Relaxed structures from a DFT study of Bi at the Σ7 (321)[-111] symmetric tilt grain boundary in fcc Al

They can include metastable forms and reference structures, such as a clean host or a free molecule. Learned potentials proposed many of the starting structures, and made any amorphous part.

A slab (208 Al and 1 Bi atoms), relaxed in r2SCAN with the first 28 atoms held:
209
Lattice="9.2253 -4.3147 0 9.2253 8.6294 0 0 0 40.41" pbc="T T F"
Al 3.699 -1.027 18.576
Al 10.617 -1.028 18.576
Al 8.311 3.287 18.576
Al 15.23 3.287 18.576
Al 6.041 -2.307 19.231
Al 3.735 2.008 19.231
Al 10.653 2.007 19.231
Al 8.347 6.322 19.231
Al 5.866 0.366 19.706
Al 12.784 0.365 19.706
Al 10.478 4.68 19.706
Al 17.397 4.68 19.706
Al 3.16 0.007 20.897
Al 10.079 0.006 20.897
Al 7.773 4.321 20.897
Al 14.691 4.321 20.897
Al 10.193 -2.699 21.047
Al 7.887 1.616 21.047
Al 14.806 1.616 21.047
Al 12.5 5.931 21.047
Al 7.665 -1.25 21.427
Al 5.358 3.065 21.427
Al 12.277 3.064 21.427
Al 9.971 7.379 21.427
Al 5.53 0.361 22.353
Al 12.448 0.361 22.353
Al 10.142 4.676 22.353
Al 17.061 4.675 22.353
Al 3.749 0.062 6.522
Al 10.67 0.062 6.526
Al 8.362 4.379 6.524
Al 15.28 4.378 6.521
Al 5.964 -1.532 6.969
Al 3.658 2.782 6.971
Al 10.576 2.784 6.973
Al 8.268 7.098 6.971
Al 8.309 -3.063 7.524
Al 6.004 1.25 7.522
Al 12.924 1.251 7.523
Al 10.617 5.566 7.523
Al 1.372 -0.307 7.89
Al 8.29 -0.306 7.89
Al 5.985 4.008 7.889
Al 12.904 4.009 7.89
Al 10.594 -1.877 8.521
Al 8.286 2.438 8.521
Al 15.206 2.438 8.521
Al 12.9 6.753 8.52
Al 3.686 0.906 9.125
Al 10.605 0.907 9.127
Al 8.298 5.222 9.126
Al 15.218 5.222 9.125
Al 6.008 -0.64 9.644
Al 12.928 -0.641 9.645
Al 10.621 3.675 9.645
Al 17.54 3.675 9.645
Al 8.312 -2.168 10.157
Al 6.006 2.148 10.158
Al 12.925 2.148 10.159
Al 10.619 6.463 10.158
Al 1.386 0.577 10.658
Al 8.304 0.577 10.658
Al 5.998 4.892 10.659
Al 12.917 4.893 10.658
Al 3.71 -0.958 11.199
Al 10.628 -0.957 11.199
Al 8.322 3.357 11.2
Al 15.241 3.357 11.199
Al 6.01 -2.486 11.764
Al 3.705 1.829 11.764
Al 10.623 1.828 11.765
Al 8.316 6.143 11.763
Al 6.013 0.297 12.295
Al 12.932 0.297 12.296
Al 10.625 4.611 12.297
Al 17.544 4.612 12.296
Al 8.318 -1.247 12.821
Al 6.013 3.068 12.823
Al 12.931 3.068 12.822
Al 10.624 7.382 12.822
Al 10.62 -2.796 13.338
Al 8.314 1.52 13.339
Al 15.233 1.519 13.34
Al 12.927 5.833 13.338
Al 3.698 -0.022 13.886
Al 10.618 -0.022 13.886
Al 8.311 4.293 13.886
Al 15.23 4.293 13.886
Al 6.006 -1.553 14.426
Al 3.7 2.762 14.425
Al 10.619 2.761 14.427
Al 8.313 7.077 14.425
Al 8.298 -3.091 14.96
Al 5.991 1.225 14.959
Al 12.911 1.224 14.959
Al 10.603 5.538 14.959
Al 1.396 -0.317 15.501
Al 8.315 -0.316 15.501
Al 6.009 3.998 15.501
Al 12.928 3.998 15.502
Al 10.61 -1.895 15.998
Al 8.304 2.42 15.997
Al 15.223 2.42 15.999
Al 12.916 6.734 15.998
Al 3.677 0.922 16.572
Al 10.596 0.921 16.572
Al 8.289 5.236 16.573
Al 15.208 5.236 16.573
Al 6.021 -0.601 17.06
Al 12.941 -0.601 17.06
Al 10.634 3.713 17.06
Al 17.554 3.713 17.061
Al 8.305 -2.163 17.616
Al 6 2.152 17.615
Al 12.919 2.153 17.617
Al 10.612 6.466 17.616
Al 1.405 0.541 18.348
Al 8.322 0.543 18.347
Al 6.016 4.856 18.35
Al 12.935 4.857 18.347
Al 5.525 -2.397 22.801
Al 3.218 1.917 22.802
Al 10.136 1.916 22.801
Al 7.83 6.23 22.801
Al 3.208 -0.958 23.377
Al 10.126 -0.959 23.376
Al 7.819 3.356 23.379
Al 14.739 3.357 23.373
Al 0.938 0.597 23.797
Al 7.855 0.596 23.799
Al 5.549 4.91 23.799
Al 12.468 4.912 23.797
Al 7.842 -2.136 24.389
Al 5.533 2.178 24.385
Al 12.45 2.18 24.382
Al 10.146 6.495 24.38
Al 5.533 -0.602 24.956
Al 12.454 -0.602 24.956
Al 10.146 3.715 24.956
Al 17.065 3.714 24.956
Al 3.233 0.931 25.458
Al 10.152 0.933 25.45
Al 7.843 5.246 25.461
Al 14.766 5.25 25.452
Al 10.157 -1.857 26.001
Al 7.845 2.452 26.005
Al 14.763 2.459 25.998
Al 12.461 6.77 26.003
Al 0.939 -0.302 26.527
Al 7.856 -0.303 26.524
Al 5.55 4.014 26.521
Al 12.469 4.013 26.522
Al 7.851 -3.075 27.073
Al 5.549 1.237 27.064
Al 12.462 1.238 27.065
Al 10.155 5.552 27.062
Al 5.561 -1.537 27.608
Al 3.252 2.777 27.603
Al 10.163 2.763 27.604
Al 7.86 7.095 27.603
Al 3.263 0.007 28.129
Al 10.17 0.005 28.119
Al 7.861 4.31 28.124
Al 14.782 4.322 28.129
Al 14.781 1.534 28.646
Al 10.17 -2.776 28.654
Al 7.872 1.532 28.683
Al 12.482 5.854 28.659
Al 7.871 -1.239 29.22
Al 5.57 3.064 29.209
Al 12.479 3.07 29.208
Al 10.181 7.39 29.211
Al 12.471 0.276 29.743
Al 10.158 4.612 29.715
Al 5.561 0.287 29.771
Al 17.078 4.61 29.768
Al 5.554 -2.452 30.275
Al 3.257 1.842 30.264
Al 10.18 1.845 30.307
Al 7.854 6.175 30.25
Al 3.251 -0.947 30.789
Al 10.175 -0.948 30.767
Al 7.866 3.376 30.805
Al 14.778 3.393 30.772
Al 0.939 0.613 31.295
Al 5.55 4.927 31.274
Al 12.446 4.923 31.316
Al 7.889 0.638 31.351
Al 7.837 -2.164 31.893
Al 5.537 2.132 31.902
Al 12.48 2.134 31.852
Al 10.133 6.467 31.89
Al 10.118 3.749 32.415
Al 5.54 -0.61 32.544
Al 12.481 -0.631 32.5
Al 17.072 3.73 32.532
Al 3.252 0.935 32.899
Al 7.831 5.296 32.869
Al 14.789 5.274 32.927
Al 10.261 0.888 32.978
Al 10.129 -1.872 33.448
Al 14.74 2.492 33.434
Al 7.776 2.517 33.534
Al 12.437 6.78 33.452
Al 1 -0.262 33.907
Al 7.913 -0.268 33.903
Al 12.523 4.034 33.911
Al 5.593 4.103 33.89
Bi 10.245 2.734 35.112

A slab (208 Al and 1 Bi atoms), relaxed in r2SCAN with the first 28 atoms held:
209
Lattice="9.2253 -4.3147 0 9.2253 8.6294 0 0 0 40.41" pbc="T T F"
Al 3.699 -1.027 18.576
Al 10.617 -1.028 18.576
Al 8.311 3.287 18.576
Al 15.23 3.287 18.576
Al 6.041 -2.307 19.231
Al 3.735 2.008 19.231
Al 10.653 2.007 19.231
Al 8.347 6.322 19.231
Al 5.866 0.366 19.706
Al 12.784 0.365 19.706
Al 10.478 4.68 19.706
Al 17.397 4.68 19.706
Al 3.16 0.007 20.897
Al 10.079 0.006 20.897
Al 7.773 4.321 20.897
Al 14.691 4.321 20.897
Al 10.193 -2.699 21.047
Al 7.887 1.616 21.047
Al 14.806 1.616 21.047
Al 12.5 5.931 21.047
Al 7.665 -1.25 21.427
Al 5.358 3.065 21.427
Al 12.277 3.064 21.427
Al 9.971 7.379 21.427
Al 5.53 0.361 22.353
Al 12.448 0.361 22.353
Al 10.142 4.676 22.353
Al 17.061 4.675 22.353
Al 3.755 0.062 6.521
Al 10.674 0.062 6.526
Al 8.367 4.379 6.527
Al 15.286 4.377 6.521
Al 5.968 -1.533 6.971
Al 3.663 2.781 6.971
Al 10.582 2.783 6.974
Al 8.275 7.098 6.972
Al 8.315 -3.064 7.521
Al 6.009 1.25 7.523
Al 12.928 1.252 7.523
Al 10.622 5.566 7.522
Al 1.377 -0.306 7.89
Al 8.296 -0.307 7.89
Al 5.989 4.008 7.892
Al 12.909 4.009 7.888
Al 10.599 -1.878 8.52
Al 8.291 2.437 8.522
Al 15.21 2.438 8.521
Al 12.904 6.752 8.52
Al 3.691 0.905 9.125
Al 10.61 0.906 9.126
Al 8.303 5.222 9.127
Al 15.222 5.221 9.124
Al 6.013 -0.64 9.645
Al 12.932 -0.642 9.645
Al 10.626 3.675 9.646
Al 17.544 3.676 9.644
Al 8.317 -2.169 10.156
Al 6.01 2.147 10.158
Al 12.93 2.148 10.159
Al 10.624 6.462 10.158
Al 1.39 0.577 10.658
Al 8.309 0.576 10.659
Al 6.002 4.892 10.659
Al 12.921 4.893 10.658
Al 3.713 -0.957 11.199
Al 10.633 -0.958 11.199
Al 8.325 3.357 11.2
Al 15.245 3.357 11.2
Al 6.014 -2.487 11.763
Al 3.708 1.828 11.764
Al 10.627 1.827 11.764
Al 8.32 6.143 11.764
Al 6.016 0.296 12.295
Al 12.934 0.296 12.296
Al 10.629 4.611 12.297
Al 17.548 4.611 12.295
Al 8.322 -1.247 12.823
Al 6.016 3.067 12.823
Al 12.935 3.068 12.823
Al 10.629 7.383 12.821
Al 10.623 -2.796 13.339
Al 8.317 1.517 13.339
Al 15.236 1.518 13.339
Al 12.93 5.833 13.338
Al 3.701 -0.023 13.886
Al 10.62 -0.022 13.887
Al 8.313 4.292 13.886
Al 15.233 4.292 13.887
Al 6.009 -1.553 14.426
Al 3.702 2.761 14.426
Al 10.62 2.761 14.425
Al 8.315 7.076 14.425
Al 8.299 -3.093 14.96
Al 5.994 1.223 14.96
Al 12.912 1.222 14.958
Al 10.605 5.536 14.959
Al 1.398 -0.317 15.502
Al 8.317 -0.317 15.502
Al 6.011 3.998 15.502
Al 12.929 3.997 15.502
Al 10.612 -1.896 15.997
Al 8.306 2.42 15.998
Al 15.225 2.419 15.997
Al 12.918 6.734 15.997
Al 3.678 0.921 16.573
Al 10.597 0.921 16.572
Al 8.291 5.236 16.571
Al 15.208 5.235 16.571
Al 6.022 -0.603 17.062
Al 12.941 -0.601 17.061
Al 10.635 3.713 17.06
Al 17.554 3.713 17.061
Al 8.306 -2.164 17.614
Al 6 2.152 17.616
Al 12.918 2.151 17.615
Al 10.613 6.467 17.615
Al 1.404 0.542 18.349
Al 8.323 0.541 18.348
Al 6.016 4.857 18.344
Al 12.936 4.855 18.35
Al 5.523 -2.398 22.799
Al 3.215 1.914 22.8
Al 10.138 1.918 22.801
Al 7.832 6.231 22.802
Al 3.206 -0.959 23.374
Al 10.126 -0.956 23.377
Al 7.823 3.357 23.374
Al 14.734 3.353 23.374
Al 0.937 0.596 23.798
Al 7.858 0.6 23.796
Al 5.549 4.913 23.797
Al 12.467 4.911 23.8
Al 7.838 -2.13 24.382
Al 5.533 2.181 24.38
Al 12.447 2.182 24.385
Al 10.143 6.491 24.388
Al 5.533 -0.598 24.953
Al 12.455 -0.6 24.951
Al 10.143 3.714 24.962
Al 17.063 3.716 24.953
Al 3.231 0.934 25.449
Al 14.76 5.249 25.448
Al 10.145 0.933 25.459
Al 7.839 5.248 25.459
Al 10.15 -1.857 25.995
Al 7.842 2.458 26.008
Al 14.762 2.46 25.997
Al 12.459 6.771 25.996
Al 0.938 -0.301 26.523
Al 7.857 -0.301 26.522
Al 5.55 4.012 26.526
Al 12.466 4.016 26.526
Al 7.849 -3.078 27.059
Al 5.542 1.236 27.064
Al 12.458 1.238 27.061
Al 10.152 5.553 27.076
Al 5.556 -1.536 27.603
Al 3.248 2.779 27.593
Al 10.156 2.778 27.618
Al 7.86 7.091 27.602
Al 3.253 0.001 28.117
Al 10.169 0 28.122
Al 7.859 4.32 28.145
Al 14.789 4.323 28.117
Al 10.164 -2.778 28.648
Al 7.86 1.54 28.663
Al 14.78 1.535 28.654
Al 12.476 5.853 28.657
Al 7.876 -1.243 29.202
Al 5.56 3.065 29.221
Al 12.477 3.075 29.205
Al 10.177 7.379 29.218
Al 17.09 4.612 29.744
Al 5.559 0.286 29.754
Al 12.464 0.287 29.752
Al 10.159 4.597 29.784
Al 3.251 1.836 30.24
Al 5.56 -2.462 30.267
Al 10.169 1.844 30.288
Al 7.864 6.178 30.275
Al 3.262 -0.934 30.764
Al 10.179 -0.93 30.783
Al 7.858 3.377 30.81
Al 14.795 3.392 30.754
Al 0.947 0.621 31.285
Al 7.868 0.6 31.296
Al 5.552 4.929 31.286
Al 12.48 4.931 31.3
Al 7.841 -2.175 31.895
Al 5.539 2.108 31.906
Al 12.481 2.166 31.855
Al 10.168 6.458 31.905
Al 12.472 -0.655 32.456
Al 5.545 -0.62 32.526
Al 10.167 3.714 32.537
Al 17.12 3.74 32.504
Al 3.262 0.938 32.886
Al 14.778 5.242 32.918
Al 7.891 5.283 32.918
Al 10.193 0.947 32.951
Al 10.142 -1.844 33.443
Al 14.841 2.523 33.39
Al 7.869 2.442 33.467
Al 12.449 6.811 33.453
Al 7.928 -0.265 33.897
Al 1.018 -0.234 33.902
Al 5.693 4.023 33.855
Al 12.523 4.099 33.931
Bi 12.689 1.222 34.901

A slab (207 Al and 1 Bi atoms), relaxed in r2SCAN with the first 28 atoms held:
208
Lattice="9.2253 -4.3147 0 9.2253 8.6294 0 0 0 40.41" pbc="T T F"
Al 3.699 -1.027 18.576
Al 10.617 -1.028 18.576
Al 8.311 3.287 18.576
Al 15.23 3.287 18.576
Al 6.041 -2.307 19.231
Al 3.735 2.008 19.231
Al 10.653 2.007 19.231
Al 8.347 6.322 19.231
Al 5.866 0.366 19.706
Al 12.784 0.365 19.706
Al 10.478 4.68 19.706
Al 17.397 4.68 19.706
Al 3.16 0.007 20.897
Al 10.079 0.006 20.897
Al 7.773 4.321 20.897
Al 14.691 4.321 20.897
Al 10.193 -2.699 21.047
Al 7.887 1.616 21.047
Al 14.806 1.616 21.047
Al 12.5 5.931 21.047
Al 7.665 -1.25 21.427
Al 5.358 3.065 21.427
Al 12.277 3.064 21.427
Al 9.971 7.379 21.427
Al 5.53 0.361 22.353
Al 12.448 0.361 22.353
Al 10.142 4.676 22.353
Al 17.061 4.675 22.353
Al 3.754 0.064 6.524
Al 10.674 0.064 6.524
Al 8.366 4.377 6.522
Al 15.287 4.379 6.522
Al 5.969 -1.532 6.971
Al 3.663 2.784 6.97
Al 10.58 2.783 6.971
Al 8.275 7.098 6.971
Al 8.316 -3.063 7.522
Al 6.009 1.252 7.522
Al 12.928 1.252 7.522
Al 10.622 5.566 7.52
Al 1.377 -0.306 7.891
Al 8.295 -0.306 7.89
Al 5.99 4.009 7.889
Al 12.908 4.009 7.888
Al 10.599 -1.876 8.521
Al 8.292 2.439 8.521
Al 15.211 2.439 8.52
Al 12.905 6.753 8.52
Al 3.691 0.908 9.126
Al 10.61 0.908 9.126
Al 8.304 5.222 9.125
Al 15.222 5.222 9.125
Al 6.012 -0.64 9.645
Al 12.932 -0.639 9.645
Al 10.626 3.676 9.644
Al 17.545 3.675 9.644
Al 8.317 -2.167 10.157
Al 6.011 2.148 10.157
Al 12.93 2.148 10.157
Al 10.624 6.462 10.156
Al 1.39 0.577 10.658
Al 8.309 0.578 10.658
Al 6.003 4.893 10.658
Al 12.922 4.893 10.657
Al 3.713 -0.958 11.199
Al 10.632 -0.957 11.199
Al 8.326 3.357 11.199
Al 15.245 3.358 11.199
Al 6.014 -2.487 11.764
Al 3.708 1.826 11.763
Al 10.627 1.828 11.764
Al 8.321 6.143 11.763
Al 6.015 0.296 12.297
Al 12.935 0.297 12.296
Al 10.629 4.611 12.295
Al 17.547 4.612 12.295
Al 8.322 -1.247 12.822
Al 6.017 3.067 12.822
Al 12.935 3.068 12.821
Al 10.629 7.383 12.822
Al 10.624 -2.796 13.339
Al 8.317 1.519 13.338
Al 15.236 1.52 13.338
Al 12.93 5.834 13.339
Al 3.7 -0.022 13.887
Al 10.621 -0.022 13.885
Al 8.315 4.293 13.886
Al 15.233 4.293 13.886
Al 6.009 -1.553 14.426
Al 3.703 2.762 14.424
Al 10.622 2.762 14.425
Al 8.315 7.077 14.425
Al 8.3 -3.091 14.958
Al 5.994 1.223 14.96
Al 12.913 1.224 14.959
Al 10.606 5.538 14.959
Al 1.399 -0.317 15.502
Al 8.317 -0.317 15.502
Al 6.011 3.999 15.501
Al 12.931 3.998 15.502
Al 10.613 -1.895 15.996
Al 8.306 2.419 15.998
Al 15.225 2.421 15.997
Al 12.918 6.734 15.998
Al 3.678 0.921 16.571
Al 10.599 0.921 16.571
Al 8.29 5.237 16.572
Al 15.21 5.235 16.572
Al 6.023 -0.602 17.061
Al 12.941 -0.602 17.058
Al 10.636 3.713 17.061
Al 17.554 3.713 17.06
Al 8.307 -2.164 17.615
Al 6 2.151 17.617
Al 12.919 2.151 17.614
Al 10.613 6.467 17.614
Al 1.406 0.542 18.346
Al 8.325 0.541 18.346
Al 6.016 4.856 18.348
Al 12.935 4.856 18.35
Al 5.529 -2.398 22.801
Al 3.219 1.917 22.8
Al 10.135 1.914 22.804
Al 7.829 6.229 22.8
Al 3.209 -0.958 23.376
Al 10.127 -0.961 23.373
Al 7.816 3.353 23.377
Al 14.737 3.353 23.373
Al 0.938 0.596 23.794
Al 7.854 0.594 23.799
Al 5.549 4.909 23.802
Al 12.47 4.912 23.796
Al 7.844 -2.136 24.385
Al 5.531 2.177 24.386
Al 12.452 2.177 24.384
Al 10.146 6.493 24.382
Al 5.538 -0.601 24.952
Al 12.449 -0.6 24.959
Al 10.146 3.713 24.953
Al 17.068 3.711 24.952
Al 14.765 5.245 25.449
Al 3.229 0.934 25.46
Al 10.149 0.931 25.454
Al 7.844 5.246 25.451
Al 10.154 -1.856 26.005
Al 7.848 2.456 26.003
Al 14.767 2.455 25.995
Al 12.462 6.769 25.996
Al 0.942 -0.302 26.523
Al 7.865 -0.303 26.525
Al 5.55 4.011 26.532
Al 12.473 4.006 26.52
Al 7.857 -3.075 27.065
Al 5.546 1.238 27.067
Al 12.461 1.234 27.072
Al 10.161 5.55 27.056
Al 5.559 -1.543 27.587
Al 3.248 2.778 27.616
Al 10.173 2.772 27.601
Al 7.866 7.089 27.596
Al 3.262 0.005 28.122
Al 10.167 0.004 28.146
Al 7.872 4.321 28.12
Al 14.791 4.308 28.116
Al 12.486 5.844 28.643
Al 10.169 -2.783 28.665
Al 7.87 1.527 28.668
Al 14.785 1.529 28.654
Al 7.867 -1.247 29.224
Al 5.572 3.062 29.225
Al 12.49 3.066 29.208
Al 10.189 7.373 29.199
Al 5.567 0.283 29.75
Al 12.469 0.287 29.778
Al 10.175 4.596 29.753
Al 17.091 4.598 29.755
Al 5.573 -2.474 30.244
Al 7.875 6.167 30.249
Al 3.26 1.851 30.273
Al 10.168 1.856 30.274
Al 3.271 -0.948 30.752
Al 10.173 -0.938 30.794
Al 7.887 3.378 30.765
Al 14.803 3.376 30.768
Al 0.959 0.583 31.285
Al 7.858 0.61 31.346
Al 5.569 4.928 31.295
Al 12.486 4.926 31.287
Al 7.867 -2.188 31.915
Al 5.563 2.14 31.905
Al 12.481 2.151 31.892
Al 10.169 6.451 31.884
Al 5.535 -0.631 32.457
Al 12.495 -0.605 32.54
Al 10.177 3.715 32.527
Al 17.094 3.72 32.522
Al 3.307 0.915 32.882
Al 10.222 0.955 32.902
Al 7.882 5.302 32.882
Al 14.803 5.264 32.885
Al 10.253 -1.91 33.413
Al 14.77 2.492 33.445
Al 7.854 2.587 33.43
Al 12.466 6.778 33.442
Al 1.038 -0.27 33.893
Al 5.633 4.096 33.906
Al 12.556 4.068 33.896
Bi 7.979 -0.242 34.339

A slab (207 Al and 1 Bi atoms), relaxed in r2SCAN with the first 28 atoms held:
208
Lattice="9.2253 -4.3147 0 9.2253 8.6294 0 0 0 40.41" pbc="T T F"
Al 3.699 -1.027 18.576
Al 10.617 -1.028 18.576
Al 8.311 3.287 18.576
Al 15.23 3.287 18.576
Al 6.041 -2.307 19.231
Al 3.735 2.008 19.231
Al 10.653 2.007 19.231
Al 8.347 6.322 19.231
Al 5.866 0.366 19.706
Al 12.784 0.365 19.706
Al 10.478 4.68 19.706
Al 17.397 4.68 19.706
Al 3.16 0.007 20.897
Al 10.079 0.006 20.897
Al 7.773 4.321 20.897
Al 14.691 4.321 20.897
Al 10.193 -2.699 21.047
Al 7.887 1.616 21.047
Al 14.806 1.616 21.047
Al 12.5 5.931 21.047
Al 7.665 -1.25 21.427
Al 5.358 3.065 21.427
Al 12.277 3.064 21.427
Al 9.971 7.379 21.427
Al 5.53 0.361 22.353
Al 12.448 0.361 22.353
Al 10.142 4.676 22.353
Al 17.061 4.675 22.353
Al 3.76 0.044 6.517
Al 8.368 4.376 6.542
Al 15.263 4.363 6.535
Al 10.827 0.114 6.637
Al 5.988 -1.541 6.97
Al 3.709 2.744 6.969
Al 10.581 2.788 7.009
Al 8.25 7.084 6.981
Al 8.31 -3.073 7.517
Al 6.038 1.209 7.53
Al 10.619 5.575 7.518
Al 1.368 -0.305 7.88
Al 8.348 -0.309 7.852
Al 5.989 3.992 7.916
Al 12.905 3.996 7.929
Al 10.6 -1.875 8.526
Al 8.281 2.448 8.531
Al 15.17 2.423 8.531
Al 12.905 6.751 8.51
Al 3.688 0.922 9.118
Al 8.301 5.23 9.14
Al 15.226 5.237 9.134
Al 10.616 0.937 9.17
Al 6.02 -0.64 9.638
Al 12.912 -0.595 9.585
Al 17.53 3.671 9.639
Al 10.62 3.69 9.658
Al 8.321 -2.165 10.148
Al 12.934 2.144 10.116
Al 6.003 2.148 10.161
Al 10.624 6.469 10.156
Al 8.309 0.581 10.649
Al 1.391 0.578 10.652
Al 5.989 4.888 10.658
Al 12.928 4.899 10.668
Al 3.719 -0.958 11.192
Al 10.636 -0.963 11.211
Al 8.325 3.362 11.21
Al 15.243 3.352 11.205
Al 3.713 1.844 11.749
Al 6.02 -2.488 11.768
Al 10.63 1.833 11.777
Al 8.319 6.144 11.771
Al 6.015 0.294 12.296
Al 12.933 0.294 12.291
Al 10.631 4.614 12.304
Al 17.55 4.61 12.293
Al 8.323 -1.246 12.819
Al 6.015 3.068 12.826
Al 12.935 3.059 12.802
Al 10.631 7.383 12.821
Al 10.63 -2.799 13.336
Al 8.319 1.517 13.338
Al 15.236 1.515 13.34
Al 12.93 5.832 13.334
Al 3.705 -0.02 13.877
Al 10.622 -0.023 13.893
Al 8.313 4.293 13.891
Al 15.232 4.292 13.89
Al 6.009 -1.554 14.425
Al 3.705 2.759 14.421
Al 10.623 2.76 14.427
Al 8.318 7.077 14.426
Al 8.303 -3.09 14.955
Al 5.995 1.222 14.963
Al 12.914 1.222 14.953
Al 10.608 5.537 14.962
Al 1.399 -0.318 15.501
Al 8.321 -0.32 15.5
Al 6.013 3.996 15.506
Al 12.931 3.996 15.498
Al 10.614 -1.896 15.994
Al 8.307 2.418 16.002
Al 15.225 2.416 15.996
Al 12.921 6.737 15.993
Al 3.679 0.92 16.57
Al 10.598 0.92 16.575
Al 8.293 5.234 16.573
Al 15.21 5.235 16.572
Al 6.023 -0.602 17.063
Al 12.941 -0.6 17.057
Al 10.635 3.712 17.062
Al 17.555 3.714 17.062
Al 8.307 -2.165 17.614
Al 6.001 2.152 17.617
Al 12.917 2.151 17.616
Al 10.612 6.467 17.614
Al 8.323 0.541 18.349
Al 6.016 4.857 18.346
Al 12.938 4.855 18.349
Al 1.405 0.543 18.352
Al 5.522 -2.397 22.799
Al 3.214 1.913 22.8
Al 10.137 1.918 22.801
Al 7.831 6.231 22.802
Al 3.204 -0.958 23.375
Al 10.125 -0.956 23.378
Al 7.821 3.357 23.375
Al 14.733 3.353 23.375
Al 0.935 0.597 23.8
Al 7.857 0.601 23.798
Al 5.548 4.912 23.798
Al 12.465 4.912 23.801
Al 7.836 -2.13 24.382
Al 5.531 2.181 24.382
Al 12.446 2.182 24.386
Al 10.141 6.491 24.389
Al 5.532 -0.598 24.954
Al 12.453 -0.6 24.951
Al 10.141 3.714 24.962
Al 17.061 3.715 24.953
Al 3.229 0.934 25.45
Al 14.759 5.249 25.447
Al 10.144 0.934 25.459
Al 7.838 5.248 25.459
Al 10.148 -1.856 25.996
Al 7.84 2.457 26.008
Al 14.76 2.459 25.998
Al 12.457 6.771 25.997
Al 0.936 -0.302 26.525
Al 7.856 -0.301 26.522
Al 5.548 4.012 26.526
Al 12.465 4.015 26.528
Al 7.847 -3.079 27.06
Al 5.54 1.236 27.067
Al 12.456 1.237 27.061
Al 10.149 5.553 27.076
Al 5.555 -1.537 27.604
Al 3.245 2.779 27.595
Al 10.154 2.778 27.619
Al 7.858 7.09 27.602
Al 3.25 0.001 28.119
Al 10.167 0 28.124
Al 7.857 4.32 28.145
Al 14.787 4.322 28.119
Al 10.162 -2.779 28.649
Al 7.859 1.54 28.664
Al 14.778 1.534 28.655
Al 12.474 5.852 28.659
Al 7.874 -1.244 29.203
Al 5.558 3.064 29.223
Al 12.475 3.074 29.206
Al 10.174 7.378 29.218
Al 17.088 4.611 29.745
Al 5.557 0.285 29.755
Al 12.462 0.286 29.753
Al 10.157 4.596 29.785
Al 3.249 1.835 30.242
Al 5.558 -2.464 30.268
Al 10.167 1.843 30.289
Al 7.862 6.177 30.276
Al 3.26 -0.935 30.765
Al 10.177 -0.93 30.785
Al 7.857 3.376 30.811
Al 14.793 3.391 30.755
Al 0.945 0.62 31.287
Al 7.865 0.598 31.295
Al 5.55 4.928 31.288
Al 12.478 4.93 31.301
Al 7.839 -2.177 31.896
Al 5.537 2.106 31.908
Al 12.478 2.164 31.857
Al 10.165 6.458 31.906
Al 12.47 -0.656 32.459
Al 5.543 -0.622 32.526
Al 10.165 3.712 32.539
Al 17.118 3.738 32.505
Al 3.26 0.937 32.888
Al 14.775 5.239 32.918
Al 7.889 5.28 32.919
Al 10.191 0.946 32.953
Al 10.139 -1.845 33.444
Al 14.839 2.521 33.391
Al 7.867 2.44 33.467
Al 12.446 6.809 33.454
Al 7.925 -0.267 33.896
Al 1.015 -0.235 33.904
Al 5.692 4.021 33.857
Al 12.519 4.099 33.933
Bi 12.689 1.222 34.904
